Relaxed structures: P-6m2 MoP(10-11) on Fm-3m SrS(100)

8 cells of MoP(10-11) on 6 of SrS(100), with [10-1-2] along [011]; the film is strained by +0.6% and −1.1% in the plane and +0.3% along its normal. The learned potential PET-MAD placed the film on the substrate, for up to three pairs of terminations. DFT then relaxed up to 6 Å on each side of the interface, with the rest of the substrate held and the rest of the film rigid, and the same atoms of each slab alone.

The interface (48 Mo, 48 P, 36 S and 36 Sr atoms), relaxed in r2SCAN+rVV10:
168
Lattice="8.5205 0 0 0 12.7808 0 0 0 43.2" pbc="T T F"
S 0.004 0.003 7.399
S 4.264 0.003 7.399
Sr 2.134 2.133 7.444
Sr 6.394 2.133 7.444
S 0.004 4.264 7.399
S 4.264 4.264 7.399
Sr 2.134 6.393 7.444
Sr 6.394 6.393 7.444
S 0.004 8.524 7.399
S 4.264 8.524 7.399
Sr 2.134 10.653 7.444
Sr 6.394 10.653 7.444
Sr 0.005 0.004 10.386
Sr 4.265 0.004 10.386
S 2.133 2.134 10.402
S 6.393 2.134 10.402
Sr 0.005 4.264 10.386
Sr 4.265 4.264 10.386
S 2.133 6.395 10.402
S 6.393 6.395 10.402
Sr 0.005 8.524 10.386
Sr 4.265 8.524 10.386
S 2.133 10.655 10.402
S 6.393 10.655 10.402
S 0 0 13.408
S 4.26 0 13.408
Sr 2.13 2.13 13.408
Sr 6.39 2.13 13.408
S 0 4.26 13.408
S 4.26 4.26 13.408
Sr 2.13 6.39 13.408
Sr 6.39 6.39 13.408
S 0 8.521 13.408
S 4.26 8.521 13.408
Sr 2.13 10.651 13.408
Sr 6.39 10.651 13.408
Sr 0 0 16.421
Sr 4.26 0 16.421
S 2.13 2.13 16.421
S 6.39 2.13 16.421
Sr 0 4.26 16.421
Sr 4.26 4.26 16.421
S 2.13 6.39 16.421
S 6.39 6.39 16.421
Sr 0 8.521 16.421
Sr 4.26 8.521 16.421
S 2.13 10.651 16.421
S 6.39 10.651 16.421
S 0.047 0.002 19.371
S 4.251 0.011 19.43
Sr 2.144 2.126 19.431
Sr 6.412 2.117 19.421
S 4.282 4.245 19.438
S 0.021 4.263 19.439
Sr 2.152 6.39 19.421
Sr 6.405 6.382 19.43
S 4.307 8.505 19.373
S 8.511 8.496 19.43
Sr 2.147 10.629 19.43
Sr 6.407 10.659 19.428
S 6.482 2.107 22.33
S 2.223 6.387 22.329
Sr 4.257 8.57 22.315
Sr 8.514 12.709 22.311
Sr 4.317 4.166 22.442
Sr 0.06 4.33 22.446
S 2.152 10.575 22.391
S 6.416 10.7 22.386
Sr 4.367 0.015 22.463
Sr 0.104 8.478 22.461
S 2.065 2.037 22.818
S 6.323 6.453 22.823
Mo 6.445 1.885 24.951
Mo 2.185 6.59 24.95
Mo 2.155 9.896 24.991
Mo 6.416 11.358 24.988
Mo 2.132 0.354 25.104
Mo 2.149 3.376 25.115
Mo 6.409 5.099 25.116
Mo 6.392 8.117 25.104
P 8.197 0.223 25.179
P 4.064 1.844 25.187
P 8.236 3.492 25.211
P 3.976 4.982 25.211
P 8.325 6.627 25.186
P 3.937 8.251 25.18
P 8.238 9.75 25.178
P 3.979 11.502 25.177
Mo 4.652 0.243 27.032
Mo 0.35 1.846 27.034
Mo 4.649 3.444 27.05
Mo 4.61 6.627 27.035
Mo 0.392 8.229 27.032
Mo 4.633 9.831 27.015
Mo 0.372 11.423 27.014
Mo 0.389 5.029 27.05
P 2.192 0.251 27.418
P 6.467 1.846 27.385
P 2.199 3.421 27.442
P 6.459 5.051 27.443
P 2.207 6.626 27.385
P 6.452 8.221 27.42
P 2.204 9.842 27.378
P 6.465 11.411 27.377
Mo 7.032 0.239 29.146
Mo 2.772 8.233 29.147
Mo 7.038 9.827 29.145
Mo 2.778 11.426 29.145
Mo 2.774 1.832 29.16
Mo 7.035 3.437 29.161
Mo 2.775 5.035 29.161
Mo 7.034 6.64 29.16
P 4.607 0.239 29.473
P 0.336 1.836 29.473
P 4.602 3.435 29.481
P 0.342 5.037 29.481
P 4.596 6.636 29.473
P 0.347 8.234 29.473
P 4.603 9.83 29.463
P 0.343 11.424 29.462
Mo 0.919 0.242 31.242
Mo 5.179 1.84 31.242
Mo 0.919 3.438 31.242
Mo 5.179 5.035 31.242
Mo 0.919 6.633 31.242
Mo 5.179 8.23 31.242
Mo 0.919 9.828 31.242
Mo 5.179 11.425 31.242
P 7.006 0.243 31.595
P 2.745 1.841 31.595
P 7.006 3.438 31.595
P 2.745 5.036 31.595
P 7.006 6.633 31.595
P 2.745 8.231 31.595
P 7.006 9.829 31.595
P 2.745 11.426 31.595
Mo 3.342 0.243 33.334
Mo 7.602 1.84 33.334
Mo 3.342 3.438 33.334
Mo 7.602 5.035 33.334
Mo 3.342 6.633 33.334
Mo 7.602 8.231 33.334
Mo 3.342 9.828 33.334
Mo 7.602 11.426 33.334
P 0.93 0.244 33.69
P 5.19 1.842 33.69
P 0.93 3.439 33.69
P 5.19 5.037 33.69
P 0.93 6.634 33.69
P 5.19 8.232 33.69
P 0.93 9.83 33.69
P 5.19 11.427 33.69
Mo 5.844 0.244 35.325
Mo 1.584 1.842 35.325
Mo 5.844 3.439 35.325
Mo 1.584 5.037 35.325
Mo 5.844 6.634 35.325
Mo 1.584 8.232 35.325
Mo 5.844 9.83 35.325
Mo 1.584 11.427 35.325
P 3.384 0.245 35.832
P 7.644 1.843 35.832
P 3.384 3.44 35.832
P 7.644 5.038 35.832
P 3.384 6.636 35.832
P 7.644 8.233 35.832
P 3.384 9.831 35.832
P 7.644 11.428 35.832

The strained slab of P-6m2 MoP(10-11) alone (48 Mo and 48 P atoms), relaxed in r2SCAN+rVV10:
96
Lattice="8.5205 0 0 0 12.7808 0 0 0 24" pbc="T T F"
P 8.289 0.239 6.58
P 4.029 1.836 6.581
P 8.289 3.434 6.58
P 4.028 5.031 6.581
P 8.289 6.629 6.581
P 4.029 8.227 6.581
P 8.289 9.825 6.581
P 4.029 11.422 6.581
Mo 2.197 0.239 6.657
Mo 6.458 1.836 6.657
Mo 2.197 3.433 6.657
Mo 6.458 5.031 6.657
Mo 2.198 6.629 6.657
Mo 6.458 8.227 6.657
Mo 2.197 9.824 6.657
Mo 6.458 11.422 6.657
Mo 4.681 0.239 8.584
Mo 0.421 1.836 8.584
Mo 4.681 3.434 8.584
Mo 0.42 5.031 8.584
Mo 4.681 6.629 8.584
Mo 0.42 8.227 8.584
Mo 4.681 9.824 8.584
Mo 0.421 11.422 8.584
P 2.238 0.239 8.943
P 6.498 1.836 8.943
P 2.238 3.434 8.943
P 6.498 5.031 8.943
P 2.238 6.629 8.943
P 6.498 8.227 8.943
P 2.238 9.824 8.943
P 6.498 11.422 8.943
Mo 7.103 0.239 10.692
Mo 2.843 1.836 10.692
Mo 7.103 3.434 10.692
Mo 2.843 5.031 10.692
Mo 7.103 6.629 10.692
Mo 2.843 8.227 10.692
Mo 7.103 9.824 10.692
Mo 2.843 11.422 10.692
P 4.67 0.238 11.009
P 0.41 1.836 11.009
P 4.67 3.434 11.009
P 0.41 5.031 11.009
P 4.67 6.629 11.009
P 0.41 8.226 11.009
P 4.67 9.824 11.009
P 0.41 11.422 11.009
Mo 0.995 0.238 12.78
Mo 5.255 1.836 12.78
Mo 0.995 3.434 12.78
Mo 5.255 5.031 12.78
Mo 0.995 6.629 12.78
Mo 5.255 8.226 12.78
Mo 0.995 9.824 12.78
Mo 5.255 11.422 12.78
P 7.082 0.239 13.133
P 2.821 1.837 13.133
P 7.082 3.434 13.133
P 2.821 5.032 13.133
P 7.082 6.63 13.133
P 2.821 8.227 13.133
P 7.082 9.825 13.133
P 2.821 11.422 13.133
Mo 3.418 0.239 14.873
Mo 7.678 1.836 14.873
Mo 3.418 3.434 14.873
Mo 7.678 5.032 14.873
Mo 3.418 6.629 14.873
Mo 7.678 8.227 14.873
Mo 3.418 9.824 14.873
Mo 7.678 11.422 14.873
P 1.006 0.24 15.228
P 5.266 1.838 15.228
P 1.006 3.435 15.228
P 5.266 5.033 15.228
P 1.006 6.631 15.228
P 5.266 8.228 15.228
P 1.006 9.826 15.228
P 5.266 11.423 15.228
Mo 5.92 0.24 16.864
Mo 1.66 1.838 16.864
Mo 5.92 3.435 16.864
Mo 1.66 5.033 16.864
Mo 5.92 6.631 16.864
Mo 1.66 8.228 16.864
Mo 5.92 9.826 16.864
Mo 1.66 11.423 16.864
P 3.46 0.241 17.37
P 7.72 1.839 17.37
P 3.46 3.437 17.37
P 7.72 5.034 17.37
P 3.46 6.632 17.37
P 7.72 8.229 17.37
P 3.46 9.827 17.37
P 7.72 11.425 17.37
